Relaxed surfaces of Ta3VO8 (Cm)

Miller indices refer to the conventional cell with roughly a = 12.5 Å, b = 4.0 Å, c = 6.8 Å, beta = 106.6°. A slab's termination, or an adsorbate's site, needn't be the most stable one. Unless it was free, the lattice is the bulk crystal's, which may come from another functional.

A (001) slab with H added as an adsorbate (1 H, 32 O, 12 Ta and 4 V atoms), relaxed in RPBE with the first 34 atoms held:
49
Lattice="6.5533 0 0 2.5333 7.7387 0 0 0 26.0394" pbc="T T F"
O 4.731 0.592 6.147
O 5.999 4.461 6.147
O 2.937 3.32 6.161
O 4.204 7.192 6.161
V 2.819 1.222 6.557
O 0.773 1.888 6.597
V 4.086 5.093 6.556
O 2.04 5.757 6.595
Ta 6.398 0.059 6.754
Ta 7.665 3.928 6.754
O 2.916 1.188 8.53
O 4.184 5.057 8.53
O 6.305 0.082 8.658
O 7.573 3.952 8.659
Ta 2.843 1.212 10.356
Ta 4.109 5.081 10.356
Ta 1.315 3.853 10.522
Ta 2.582 7.723 10.522
O 3.323 3.197 10.57
O 4.589 7.066 10.57
O 0.788 1.884 10.738
O 2.054 5.754 10.738
O 4.686 0.609 10.919
O 5.953 4.478 10.919
O 2.809 1.222 12.621
O 4.076 5.092 12.621
O 6.512 0.016 12.691
O 7.778 3.885 12.691
V 0.892 1.854 13.015
V 2.159 5.723 13.015
Ta 4.546 0.657 13.115
O 5.425 2.508 13.083
Ta 5.813 4.526 13.115
O 6.692 6.377 13.083
O 1.106 1.728 15.022
O 5.787 4.525 15.028
O 2.277 5.759 14.976
O 4.443 0.676 15.056
Ta 2.067 5.795 16.743
Ta 1.044 1.887 16.802
Ta 4.603 0.603 16.892
O 1.277 3.86 17.043
Ta 5.671 4.567 17.08
O 5.55 2.457 17.157
O 6.555 0.09 17.329
O 3.924 5.176 17.274
O 6.667 6.343 17.348
O 2.77 1.235 17.376
H 5.992 4.316 18.854

A (001) slab (32 O, 12 Ta and 4 V atoms, net moment 0.4 μB), relaxed in RPBE with the first 34 atoms held:
48
Lattice="6.5533 0 0 2.5333 7.7387 0 0 0 26.0394" pbc="T T F"
O 4.731 0.592 6.147
O 5.999 4.461 6.147
O 2.937 3.32 6.161
O 4.204 7.192 6.161
V 2.819 1.222 6.557
O 0.773 1.888 6.597
V 4.086 5.093 6.556
O 2.04 5.757 6.595
Ta 6.398 0.059 6.754
Ta 7.665 3.928 6.754
O 2.916 1.188 8.53
O 4.184 5.057 8.53
O 6.305 0.082 8.658
O 7.573 3.952 8.659
Ta 2.843 1.212 10.356
Ta 4.109 5.081 10.356
Ta 1.315 3.853 10.522
Ta 2.582 7.723 10.522
O 3.323 3.197 10.57
O 4.589 7.066 10.57
O 0.788 1.884 10.738
O 2.054 5.754 10.738
O 4.686 0.609 10.919
O 5.953 4.478 10.919
O 2.809 1.222 12.621
O 4.076 5.092 12.621
O 6.512 0.016 12.691
O 7.778 3.885 12.691
V 0.892 1.854 13.015
V 2.159 5.723 13.015
Ta 4.546 0.657 13.115
O 5.425 2.508 13.083
Ta 5.813 4.526 13.115
O 6.692 6.377 13.083
O 2.281 5.682 15.036
O 4.518 0.674 15.084
O 1.154 1.796 15.073
O 5.672 4.554 15.097
Ta 2.13 5.803 16.81
Ta 4.698 0.533 16.904
Ta 1.132 1.852 16.862
Ta 5.71 4.489 16.938
O 5.625 2.464 17.248
O 7.764 3.876 17.283
O 0.124 0.096 17.377
O 2.849 1.213 17.422
O 3.996 5.099 17.415
O 6.697 6.244 17.361

A (110) slab (32 O, 12 Ta and 4 V atoms, net moment 0.8 μB), relaxed in r2SCAN with the first 21 atoms held:
48
Lattice="6.4692 0 0 -1.8329 6.3884 0 0 0 29.1875" pbc="T T F"
V -0.359 2.305 11.891
O -0.202 4.235 12.126
Ta -0.272 6.019 12.271
O 1.534 1.842 12.472
O 3.381 0.121 12.915
Ta 3.246 2.292 13.073
O 3.188 4.209 13.235
Ta 3.432 6.058 13.49
O 5.174 1.79 13.657
O -1.054 6.077 14.141
O 2.857 2.067 15.047
O 2.926 6.116 15.45
V 4.863 1.948 15.689
O 5.02 3.877 15.924
Ta -1.52 5.662 16.07
O 0.286 1.485 16.27
O 0.3 6.153 16.713
Ta 1.998 1.935 16.872
O 1.94 3.851 17.033
Ta 2.184 5.701 17.288
O 3.926 1.433 17.455
O 5.63 2.86 7.635
O 1.081 0.56 7.994
V 1.062 2.717 8.142
O 1.313 4.706 8.059
O 3.016 2.138 8.407
Ta 2.915 0.025 8.627
O 4.777 0.502 9.092
Ta 4.693 2.67 9.18
O 4.506 4.58 9.491
Ta 0.184 0.012 9.712
O 0.107 2.153 9.906
O 0.405 6.275 10.361
O 4.129 2.408 11.292
O 5.983 0.124 11.682
O 4.151 5.711 18.012
O 1.618 1.751 18.871
O 1.745 5.708 19.319
V 3.692 1.467 19.565
O 3.852 3.407 19.72
Ta 3.76 5.189 19.916
O 5.575 0.984 20.237
Ta 0.904 1.485 20.569
O -0.95 5.631 20.622
Ta 0.963 5.12 21.124
O 2.577 0.881 21.303
O 0.626 3.207 21.317
O 2.755 5.139 21.644

A (001) slab (32 O, 12 Ta and 4 V atoms, net moment 1.6 μB), relaxed in r2SCAN with the first 20 atoms held:
48
Lattice="6.4692 0 0 2.4959 7.6302 0 0 0 25.9494" pbc="T T F"
Ta 2.809 1.194 11.59
Ta 4.057 5.009 11.59
Ta 1.292 3.8 11.743
Ta 2.54 7.615 11.743
O 3.275 3.154 11.822
O 4.523 6.969 11.822
O 0.785 1.854 11.984
O 2.033 5.669 11.984
O 4.629 0.6 12.139
O 5.877 4.415 12.139
O 2.782 1.202 13.81
O 4.03 5.017 13.81
O 6.422 0.017 13.87
O 7.67 3.832 13.87
V 0.889 1.823 14.217
V 2.137 5.639 14.217
Ta 4.494 0.645 14.315
O 5.353 2.474 14.275
Ta 5.742 4.46 14.315
O 6.601 6.29 14.275
O 5.977 4.379 7.307
O 2.836 3.142 7.388
O 4.168 7.224 7.418
O 4.624 0.599 7.462
V 2.781 1.201 7.841
V 4.062 5.02 7.785
O 2.043 5.681 7.82
Ta 6.3 0.053 8.026
O 0.704 1.867 7.984
Ta 7.565 3.867 8.014
O 2.869 1.176 9.772
O 4.137 4.984 9.787
O 6.198 0.034 9.9
O 7.463 3.948 9.903
O 0.99 1.773 16.217
O 4.337 0.671 16.272
O 5.715 4.482 16.258
O 2.377 5.573 16.253
Ta 0.834 1.9 17.97
Ta 2.362 5.629 18.023
Ta 4.364 0.598 18.094
Ta 5.886 4.323 18.06
O 6.792 6.228 18.387
O 8.893 7.627 18.43
O 5.332 2.326 18.506
O 1.375 3.9 18.536
O 2.672 1.194 18.582
O 4.056 4.995 18.58

A (40-1) slab (64 O, 24 Ta and 8 V atoms), relaxed in r2SCAN with the first 42 atoms held:
96
Lattice="8.0281 0 0 2.0089 12.9256 0 0 0 26.1843" pbc="T T F"
Ta 4.015 12.641 10.897
Ta 8.029 12.641 10.897
O 4.011 3.805 11.206
O 8.025 3.805 11.206
O 2.005 1.464 11.287
O 6.019 1.464 11.287
V 2.003 3.405 11.468
V 6.017 3.405 11.468
Ta 4.013 5.881 11.678
Ta 8.027 5.881 11.678
O 2.006 5.622 11.757
O 6.02 5.622 11.757
O 4.013 7.762 11.756
O 8.027 7.762 11.756
Ta 4.013 9.645 12.157
Ta 8.027 9.645 12.157
O 2.007 9.64 12.408
O 6.021 9.64 12.408
O 4.014 11.761 12.683
O 8.028 11.761 12.683
O 2.005 3.452 13.501
O 6.019 3.452 13.501
O 4.011 5.433 13.717
O 8.025 5.433 13.717
Ta 2.004 5.633 13.922
Ta 6.018 5.633 13.922
O 4.01 9.723 14.231
O 8.024 9.723 14.231
O 2.004 7.381 14.312
O 6.018 7.381 14.312
V 2.002 9.323 14.494
V 6.016 9.323 14.494
Ta 4.012 11.799 14.704
Ta 8.026 11.799 14.704
O 2.003 0.754 14.782
O 6.017 0.754 14.782
O 2.005 11.54 14.783
O 6.019 11.54 14.783
Ta 2.003 2.637 15.183
Ta 6.017 2.637 15.183
O 4.011 2.632 15.434
O 8.025 2.632 15.434
O 4.039 4.578 7.49
O 8.053 4.578 7.49
O 2.031 6.593 7.54
O 6.045 6.593 7.54
Ta 3.897 6.662 7.925
Ta 7.911 6.662 7.925
O 4.024 8.474 8.141
O 8.038 8.474 8.141
O 2.017 11.044 8.092
O 6.031 11.044 8.092
V 4.029 10.42 8.43
V 8.044 10.42 8.43
O 4.018 1.8 8.556
O 8.032 1.8 8.556
O 4.02 12.685 8.722
O 8.034 12.685 8.722
Ta 2.013 12.8 8.874
Ta 6.027 12.8 8.874
Ta 4.028 3.642 9.047
Ta 8.042 3.642 9.047
O 2.009 3.69 9.391
O 6.023 3.69 9.391
O 3.972 5.938 9.668
O 7.986 5.938 9.668
O 4.017 10.453 10.448
O 8.031 10.453 10.448
O 2.007 12.457 10.843
O 6.021 12.457 10.843
O 1.959 4.762 15.703
O 5.973 4.762 15.703
O 1.957 9.271 16.495
O 5.971 9.271 16.495
O 4.025 11.357 16.723
O 8.039 11.357 16.723
Ta 2.024 11.58 17.045
Ta 6.038 11.58 17.045
O 2.043 2.759 17.238
O 6.057 2.759 17.238
O 4.037 0.404 17.446
O 8.051 0.404 17.446
V 4.051 2.41 17.472
V 8.065 2.41 17.472
Ta 2.227 4.971 17.656
Ta 6.241 4.971 17.656
O 4.075 4.567 17.819
O 8.089 4.567 17.819
Ta 1.875 8.724 18.228
Ta 5.889 8.724 18.228
O 2.066 6.722 18.274
O 6.08 6.722 18.274
O 4.038 8.636 18.551
O 8.052 8.636 18.551
O 2.039 10.626 18.695
O 6.053 10.626 18.695

A (20-1) slab (32 O, 12 Ta and 4 V atoms, net moment 0.2 μB), relaxed in r2SCAN with the first 16 atoms held:
48
Lattice="7.8935 0 0 -2.0443 7.7634 0 0 0 24.0024" pbc="T T F"
O 7.108 1.867 10.493
O 6.086 5.748 10.493
O 2.084 2.622 10.733
O 1.062 6.504 10.733
O 4.488 3.251 11.347
O 3.466 7.133 11.347
V 5.455 1.429 11.429
V 4.433 5.311 11.429
O 3.597 0.943 12.573
Ta 2.825 2.816 12.604
O 2.574 4.825 12.573
Ta 1.803 6.697 12.604
O 6.192 1.625 13.314
O 5.169 5.507 13.314
O 1.185 2.383 13.421
O 0.163 6.265 13.421
O -0.327 1.986 7.525
O -1.349 5.868 7.525
Ta 6.785 3.854 7.693
Ta 5.763 7.736 7.693
O 5.029 3.395 7.974
O 4.006 7.277 7.974
O 2.328 2.686 8.217
O 1.306 6.567 8.217
O 1.285 0.336 9.158
O 0.263 4.218 9.159
Ta 3.687 3.042 9.348
Ta 2.665 6.924 9.348
Ta 0.613 2.234 9.406
Ta -0.409 6.116 9.406
O 4.394 1.152 9.629
O 3.372 5.034 9.629
O 3.953 3.112 14.227
O 2.931 6.994 14.227
Ta -0.263 2.004 14.645
Ta -1.285 5.886 14.645
Ta 4.681 1.229 14.703
Ta 3.659 5.11 14.704
O 0.258 0.066 14.777
O -0.764 3.947 14.777
O 3.207 0.839 15.718
O 2.185 4.721 15.718
O 5.992 1.574 15.896
O 4.97 5.456 15.896
V 1.492 0.385 16.303
O 0.71 2.254 16.332
V 0.47 4.266 16.303
O -0.312 6.136 16.332

A (100) slab (64 O, 24 Ta and 8 V atoms, net moment 0.5 μB), relaxed in r2SCAN with the first 32 atoms held:
96
Lattice="8.0281 0 0 -0.0024 13.2923 0 0 0 26.6683" pbc="T T F"
V 2.003 4.332 11.546
V 6.017 4.332 11.546
V 2.002 10.978 11.546
V 6.016 10.978 11.546
O 2.005 2.521 12.268
O 6.019 2.521 12.268
O 2.004 9.167 12.268
O 6.018 9.167 12.268
O 4.013 0.515 12.625
O 8.027 0.515 12.625
O 4.011 7.162 12.625
O 8.025 7.162 12.625
Ta 2.006 0.786 12.717
Ta 6.02 0.786 12.717
Ta 2.004 7.432 12.717
Ta 6.018 7.432 12.717
O 2.005 5.299 13.334
O 6.019 5.299 13.334
O 2.004 11.945 13.334
O 6.018 11.945 13.334
O 2.005 0.816 14.708
O 6.019 0.816 14.708
O 2.004 7.462 14.708
O 6.018 7.462 14.708
Ta 2.003 5.339 15.203
Ta 6.017 5.339 15.203
Ta 2.002 11.985 15.203
Ta 6.016 11.985 15.203
O 4.011 5.448 15.428
O 8.025 5.448 15.428
O 4.01 12.094 15.428
O 8.024 12.094 15.428
O 8.024 3.055 7.425
O 8.023 9.701 7.425
O -0.001 5.554 8.812
O -0.002 12.2 8.812
O 4.002 5.575 8.978
O 4.001 12.221 8.978
Ta 8.026 3.478 9.083
Ta 8.024 10.125 9.083
O 2.012 3.656 9.544
O 6.006 3.658 9.545
O 2.011 10.303 9.544
O 6.005 10.304 9.545
Ta 4.011 3.789 9.631
Ta 4.009 10.435 9.631
O 4.01 1.762 9.732
O 4.009 8.409 9.732
O 8.025 1.643 9.881
O 8.023 8.289 9.881
Ta 0.001 6.485 10.364
Ta 0 13.131 10.364
Ta 4.015 0.127 10.512
Ta 4.014 6.773 10.512
O 1.997 6.444 10.856
O 6.03 6.448 10.851
O 1.996 13.09 10.856
O 6.028 13.094 10.851
O 8.02 4.62 11.262
O 8.019 11.266 11.262
O 4.013 4.54 11.395
O 4.011 11.186 11.395
O 2.029 3.503 15.725
O 5.994 3.502 15.717
O 2.028 10.149 15.725
O 5.993 10.148 15.717
O 8.023 1.688 16.411
O 8.022 8.334 16.411
Ta 1.995 1.765 16.478
Ta 6.033 1.764 16.469
Ta 1.994 8.411 16.478
Ta 6.032 8.411 16.469
O 4.016 1.534 16.732
O 4.015 8.18 16.732
O 1.97 6.327 17.031
O 6.054 6.325 17.029
O 1.969 12.973 17.031
O 6.053 12.972 17.029
V 4.012 6.09 17.409
V 4.011 12.737 17.409
V 8.026 5.88 17.529
V 8.024 12.527 17.529
O 0.004 4.199 18.27
O 0.002 10.845 18.27
Ta 0.019 2.301 18.392
Ta 4.023 2.91 18.398
Ta 0.018 8.947 18.392
Ta 4.022 9.557 18.398
O 2.132 2.305 18.481
O 5.917 2.301 18.462
O 5.916 8.947 18.462
O 2.131 8.951 18.481
O 4.023 4.672 18.759
O 4.022 11.319 18.759
O 0.004 0.502 18.939
O 0.002 7.149 18.939

A (60-1) slab (80 O, 30 Ta and 10 V atoms), relaxed in r2SCAN with the first 24 atoms held:
120
Lattice="8.0281 0 0 2.0077 19.0845 0 0 0 23.6316" pbc="T T F"
O 4.012 14.485 11.548
O 8.026 14.485 11.548
O 4.01 10.491 11.632
O 8.024 10.491 11.632
Ta 4.012 16.407 11.646
Ta 8.026 16.407 11.646
O 4.011 6.174 11.805
O 8.025 6.174 11.805
Ta 4.012 12.615 11.77
Ta 8.026 12.615 11.77
O 4.013 18.58 11.83
O 8.027 18.58 11.83
O 2.005 4.184 11.905
O 6.019 4.184 11.905
O 2.005 12.372 11.889
O 6.019 12.372 11.889
O 2.006 16.442 11.894
O 6.02 16.442 11.894
Ta 2.004 6.403 11.975
Ta 6.018 6.403 11.975
V 2.002 10.137 11.955
V 6.016 10.137 11.955
O 2.004 8.192 12.083
O 6.018 8.192 12.083
O 4.019 1.658 7.083
O 8.033 1.658 7.083
O 2.022 17.129 7.381
O 6.036 17.129 7.38
O 2.023 12.672 7.57
O 6.037 12.671 7.57
O 4.022 5.659 7.716
O 8.036 5.659 7.715
Ta 4.034 3.457 7.787
Ta 8.048 3.456 7.786
O 2.012 3.597 7.796
O 6.026 3.597 7.796
O 4.037 10.685 7.831
O 8.051 10.685 7.831
V 4.034 16.583 7.833
V 8.047 16.583 7.833
O 4.027 18.839 7.764
O 8.04 18.839 7.764
Ta 3.886 12.798 7.93
Ta 7.9 12.798 7.93
O 4.021 14.619 7.86
O 8.035 14.619 7.86
Ta 2.019 18.98 7.873
Ta 6.033 18.98 7.873
Ta 4.012 6.217 9.426
Ta 8.026 6.217 9.426
O 4.014 8.12 9.369
O 8.028 8.12 9.369
Ta 4.023 10.04 9.531
Ta 8.037 10.04 9.531
O 4.016 4.113 9.758
O 8.03 4.113 9.757
O 3.965 12.351 9.771
O 7.979 12.351 9.771
O 4.018 16.927 9.836
O 8.032 16.927 9.836
Ta 2.013 0.066 9.898
Ta 6.027 0.066 9.898
V 2.011 3.781 9.926
V 6.025 3.782 9.926
O 2.007 6.034 9.883
O 6.021 6.034 9.883
O 2.008 10.092 9.86
O 6.022 10.092 9.86
O 2.013 18.948 9.888
O 6.027 18.946 9.888
O 2.016 1.852 10.034
O 6.03 1.852 10.034
O 2.023 1.73 13.532
O 6.036 1.73 13.531
Ta 2.047 3.647 13.708
Ta 6.061 3.647 13.708
O 4.014 16.8 13.7
O 8.028 16.8 13.7
Ta 4.024 18.946 13.75
O 1.981 5.855 13.848
O 5.996 5.854 13.848
O 4.027 12.478 13.847
O 8.04 12.478 13.847
Ta 8.039 18.945 13.75
O 1.955 10.397 13.943
O 5.969 10.396 13.944
O 4.043 3.672 13.988
O 8.057 3.671 13.988
V 2.006 16.432 13.969
V 6.02 16.43 13.97
Ta 2.025 12.709 14.095
Ta 6.039 12.707 14.098
O 2.014 14.507 14.203
O 6.028 14.506 14.206
O 2.017 18.717 14.154
O 6.031 18.716 14.154
O 2.072 4.125 15.703
O 6.086 4.125 15.703
Ta 1.867 10.135 15.748
Ta 5.882 10.133 15.749
O 2.02 0.013 15.755
O 6.035 0.012 15.756
Ta 2.245 6.364 15.756
Ta 6.259 6.364 15.756
O 2.043 12.069 15.897
O 6.057 12.069 15.899
V 4.084 3.847 16.047
V 8.098 3.847 16.047
O 4.1 6.016 15.953
O 8.114 6.016 15.953
O 2.075 8.173 16.131
O 6.089 8.172 16.132
O 4.037 10.088 16.069
O 8.051 10.088 16.07
Ta 4.029 0.284 16.327
Ta 8.043 0.284 16.328
O 4.049 2.043 16.798
O 8.063 2.043 16.798
O 2.021 18.388 17.737
O 6.035 18.387 17.736

A (111) slab (64 O, 24 Ta and 8 V atoms), relaxed in r2SCAN with the first 40 atoms held:
96
Lattice="9.7202 0 0 -1.901 10.3016 0 0 0 28.6215" pbc="T T F"
O 3.481 1.464 11.765
O 7.39 6.614 11.765
Ta 7.195 1.738 12.114
Ta 1.384 6.889 12.114
O 1.018 2.838 12.241
O 4.928 7.989 12.241
O 7.782 3.711 12.378
O 1.972 8.862 12.378
O 5.403 5.001 12.925
O -0.408 10.152 12.925
O 8.427 0.73 13.195
Ta 2.158 1.886 13.243
O 2.616 5.881 13.195
Ta 6.068 7.036 13.243
O 6.034 2.134 13.721
O 0.224 7.285 13.721
O 3.348 3.267 14.044
O 7.258 8.418 14.044
V 6.909 3.986 14.228
V 1.099 9.137 14.228
Ta 0.039 0.026 14.323
Ta 3.949 5.176 14.323
O 3.6 0.759 14.501
O 7.509 5.909 14.501
O 0.995 1.789 14.901
O 4.905 6.94 14.901
Ta 4.71 2.064 15.249
Ta -1.101 7.214 15.249
O 8.253 3.164 15.377
O 2.443 8.315 15.377
O 5.297 4.037 15.513
O -0.514 9.187 15.513
O 8.728 0.175 16.06
O 2.918 5.326 16.06
O 5.942 1.056 16.33
O 0.131 6.206 16.33
Ta -0.327 2.211 16.378
Ta 3.583 7.362 16.378
O 3.549 2.46 16.856
O 7.459 7.611 16.856
O 1.043 1.875 7.564
O 4.952 7.026 7.563
V 2.126 3.305 8.343
O 2.75 5.126 8.266
V 6.035 8.458 8.342
O 6.659 10.278 8.265
O 3.664 2.367 8.942
O 7.57 7.518 8.944
Ta -0.018 1.285 8.999
Ta 3.891 6.435 8.999
O 0.725 3.173 9.534
O 4.634 8.324 9.534
O 8.053 4.647 9.869
O 2.241 9.798 9.868
O 1.202 0.255 9.977
O 5.114 5.407 9.976
Ta 4.582 1.425 10.227
Ta 8.491 6.577 10.227
O 8.509 1.811 10.566
O 2.697 6.962 10.565
O 5.871 2.87 10.859
O 0.06 8.021 10.857
V -0.319 3.629 11.084
Ta 6.483 4.811 11.125
V 3.59 8.78 11.084
Ta 0.672 9.962 11.125
O 6.134 0.415 11.273
O 0.323 5.566 11.275
O 0.827 3.661 17.291
V 4.378 4.441 17.347
O 4.736 8.812 17.291
V -1.432 9.591 17.347
Ta 7.366 0.541 17.515
Ta 1.556 5.694 17.515
O 1.09 1.177 17.7
O 4.999 6.327 17.7
Ta 2.252 2.594 18.186
Ta 6.162 7.744 18.186
O 8.176 2.241 18.292
O 2.366 7.394 18.294
O 5.756 3.764 18.556
O 2.728 4.472 18.647
O -0.055 8.914 18.556
O 6.638 9.623 18.647
O 6.175 0.901 19.148
O 0.364 6.053 19.147
Ta 6.881 2.921 19.618
Ta 1.072 8.073 19.619
O 2.923 1.885 19.874
O 6.833 7.034 19.874
Ta 4.557 0.999 20.233
Ta 8.466 6.147 20.233
O 7.986 4.299 20.405
O 2.176 9.452 20.405
O 5.673 2.369 21.043
O -0.138 7.518 21.043

A (31-1) slab (64 O, 24 Ta and 8 V atoms), relaxed in r2SCAN with the first 38 atoms held:
96
Lattice="8.6027 0 0 -0.2334 13.0787 0 0 0 25.253" pbc="T T F"
O 1.416 5.132 10.437
O 5.6 11.671 10.437
Ta 2.841 0.632 10.799
Ta 7.025 7.171 10.799
Ta 5.853 0.747 10.973
Ta 1.435 7.287 10.973
O 2.657 2.487 11.058
O 6.842 9.027 11.058
O 5.905 2.476 11.44
O 1.487 9.016 11.44
Ta 2.7 4.348 11.546
Ta 6.885 10.888 11.546
V 5.786 4.393 11.779
V 1.367 10.932 11.779
O 2.803 6.441 12.148
O 6.987 12.981 12.148
O 1.525 0.043 12.222
O 4.33 0.215 12.201
O 5.71 6.583 12.222
O -0.088 6.754 12.201
O 4.147 4.451 13.031
O 8.332 10.99 13.031
O 1.474 4.013 13.118
O 5.659 10.553 13.118
O 7.211 4.465 13.228
O 2.793 11.005 13.228
Ta 4.218 6.504 13.589
Ta -0.2 13.044 13.589
Ta 3.046 0.081 13.763
O 8.452 1.821 13.848
Ta 7.23 6.62 13.763
O 4.034 8.36 13.848
O 3.098 1.81 14.23
O 7.282 8.349 14.23
Ta 8.496 3.682 14.337
Ta 4.077 10.221 14.337
V 2.978 3.726 14.57
V 7.163 10.265 14.57
O 5.385 0.726 6.628
O 0.967 7.265 6.628
O 4.499 6.41 7.325
O 0.081 12.95 7.325
O 7.063 5.393 7.722
O 2.645 11.932 7.722
Ta 5.634 1.698 8.029
O 5.056 3.505 7.957
Ta 1.216 8.237 8.029
O 0.638 10.044 7.957
Ta 8.523 1.496 8.242
O 0.454 3.239 8.163
Ta 4.105 8.035 8.242
O 4.638 9.778 8.163
Ta 5.485 5.276 8.573
Ta 1.068 11.815 8.573
V -0.021 4.997 8.922
V 4.164 11.536 8.922
O 1.256 0.668 9.533
O 4.443 0.699 9.455
O 7.098 0.996 9.461
O 0.025 7.238 9.455
O 5.441 7.207 9.533
O 2.68 7.536 9.461
O 6.925 5.168 10.199
O 2.507 11.707 10.199
O 4.261 4.702 10.381
O -0.157 11.241 10.381
O -0.049 5.722 14.994
O 5.608 6.037 14.984
O 4.136 12.261 14.994
O 1.19 12.576 14.985
O 3.055 5.898 15.116
O 7.24 12.437 15.116
O 1.377 3.782 15.794
O 5.562 10.321 15.794
O 7.521 3.117 16.019
O 4.247 3.66 16.032
O 3.103 9.657 16.018
O -0.171 10.2 16.032
Ta 1.242 5.751 16.636
Ta 5.427 12.29 16.636
Ta 4.539 5.81 16.743
Ta 0.121 12.349 16.743
Ta 5.794 2.98 16.803
Ta 1.376 9.52 16.803
O 5.452 1.104 16.897
O 1.034 7.643 16.897
O 0.646 0.988 17.284
O 4.83 7.527 17.284
V 0.467 2.917 17.377
V 4.651 9.456 17.377
O 2.873 5.528 17.632
O 7.058 12.067 17.632
O 5.783 4.745 17.685
O 1.365 11.284 17.685
O 0.216 4.933 17.844
O 4.401 11.472 17.844

A (11-1) slab (64 O, 24 Ta and 8 V atoms), relaxed in r2SCAN with the first 40 atoms held:
96
Lattice="7.8935 0 0 -2.3384 11.6793 0 0 0 29.3143" pbc="T T F"
O 3.106 2.269 11.905
O 5.884 8.109 11.905
O 0.237 1.696 12.453
O 3.015 7.536 12.453
Ta 3.847 4.003 12.633
Ta -1.269 9.843 12.633
O 5.395 0.603 12.672
O 0.279 6.443 12.672
O 5.027 5.638 13.175
O -0.089 11.477 13.175
V 6.477 2.307 13.286
V 1.361 8.147 13.286
O 2.207 4.512 13.404
O 4.985 10.352 13.404
O -0.68 4.055 14.018
O 2.098 9.895 14.018
O 4.619 3.078 14.261
Ta 0.69 5.298 14.29
O -0.497 8.918 14.261
Ta 3.467 11.138 14.29
Ta 5.44 4.928 15.029
Ta 0.324 10.768 15.029
O 6.532 1.247 15.053
O 1.416 7.086 15.053
O 4.128 0.406 15.311
O -0.988 6.246 15.311
O 4.037 5.673 15.858
O -1.079 11.512 15.858
Ta 4.869 2.14 16.039
Ta -0.247 7.98 16.039
O 1.301 4.58 16.078
O 4.079 10.42 16.078
O 6.049 3.775 16.581
O 0.933 9.614 16.581
V 7.499 0.445 16.691
V 2.383 6.284 16.691
O 3.229 2.65 16.81
O 6.007 8.489 16.81
O 0.342 2.193 17.424
O 3.12 8.032 17.424
O -0.076 1.08 7.72
O 2.702 6.92 7.72
O 2.09 4.08 8.286
O 4.867 9.92 8.286
Ta 0.633 2.837 8.451
Ta 3.41 8.677 8.451
O 7.013 3.774 8.724
O 1.897 9.614 8.724
Ta 2.675 5.685 9.114
Ta 5.453 11.525 9.114
O 4.571 2.408 9.385
O -0.545 8.248 9.385
O 1.159 1.461 9.768
V 5.47 4.14 9.841
O 3.936 7.3 9.768
V 0.354 9.98 9.841
O 6.298 0.323 10.07
O 1.182 6.163 10.07
O 3.379 0.067 10.593
O 6.157 5.907 10.593
Ta 4.773 1.299 10.821
O 3.658 4.999 10.814
Ta -0.343 7.139 10.821
O -1.458 10.839 10.814
O 5.492 3.147 11.637
O 0.376 8.987 11.637
Ta 1.684 0.958 11.676
Ta 4.461 6.797 11.676
Ta 1.698 3.444 17.622
Ta 4.476 9.284 17.622
O 5.725 1.368 17.684
O 0.609 7.208 17.684
Ta 6.451 3.184 18.498
O 2.482 5.166 18.512
Ta 1.335 9.024 18.498
O 5.259 11.006 18.512
O 0.068 4.401 18.741
O 2.846 10.241 18.741
O 2.419 2.576 19.306
O 5.024 3.954 19.284
O 5.196 8.415 19.306
O -0.092 9.794 19.284
Ta 6.123 0.172 19.653
Ta 1.007 6.011 19.653
O 6.876 1.872 19.893
O 1.76 7.712 19.893
V 3.326 4.391 20.37
V -1.79 10.231 20.37
O 4.468 0.5 20.564
O -0.648 6.339 20.564
Ta 2.82 1.459 20.77
Ta 5.597 7.299 20.77
O 1.484 0.266 21.09
O 4.262 6.106 21.09
O 3.103 2.962 21.801
O 5.881 8.801 21.801

A (100) slab (32 O, 12 Ta and 4 V atoms), relaxed in r2SCAN with the first 18 atoms held:
48
Lattice="6.6462 0 0 0.0015 8.0281 0 0 0 25.2947" pbc="T T F"
O 4.126 2.005 10.894
O 4.127 6.019 10.894
Ta 5.86 2.006 11.343
O 6.131 4.013 11.251
Ta 5.861 6.02 11.343
O 6.132 8.027 11.251
O 1.347 2.006 11.961
O 1.348 6.02 11.961
O 5.831 2.005 13.334
O 5.831 6.019 13.334
Ta 1.308 2.004 13.829
Ta 1.309 6.018 13.829
O 1.199 4.012 14.055
O 1.199 8.026 14.055
O 3.166 2.004 14.329
O 3.167 6.018 14.329
Ta 4.877 2.004 15.116
Ta 4.877 6.018 15.116
O 1.163 4.012 7.631
O 1.164 8.026 7.631
O 3.032 2.005 8.234
O 3.033 6.019 8.234
Ta 2.903 4.012 8.336
O 4.935 4.012 8.333
Ta 2.903 8.026 8.336
O 4.936 8.026 8.334
Ta 6.548 4.012 9.184
Ta 6.549 8.026 9.184
O 0.228 2.005 9.442
O 0.228 6.019 9.442
O 2.108 4.012 10.097
O 2.108 8.026 10.097
V 2.31 2.005 10.207
V 2.311 6.019 10.207
O 5.025 4.01 15.117
O 5.025 8.024 15.117
O 0.331 2.004 15.645
O 0.331 6.018 15.645
V 0.726 4.011 16.158
V 0.727 8.025 16.158
O 2.418 4.013 16.835
O 2.418 8.027 16.835
Ta 4.328 4.012 17.022
Ta 4.329 8.026 17.022
O 4.31 2.005 17.126
O 4.31 6.019 17.126
O 6.142 4.012 17.575
O 6.142 8.026 17.575
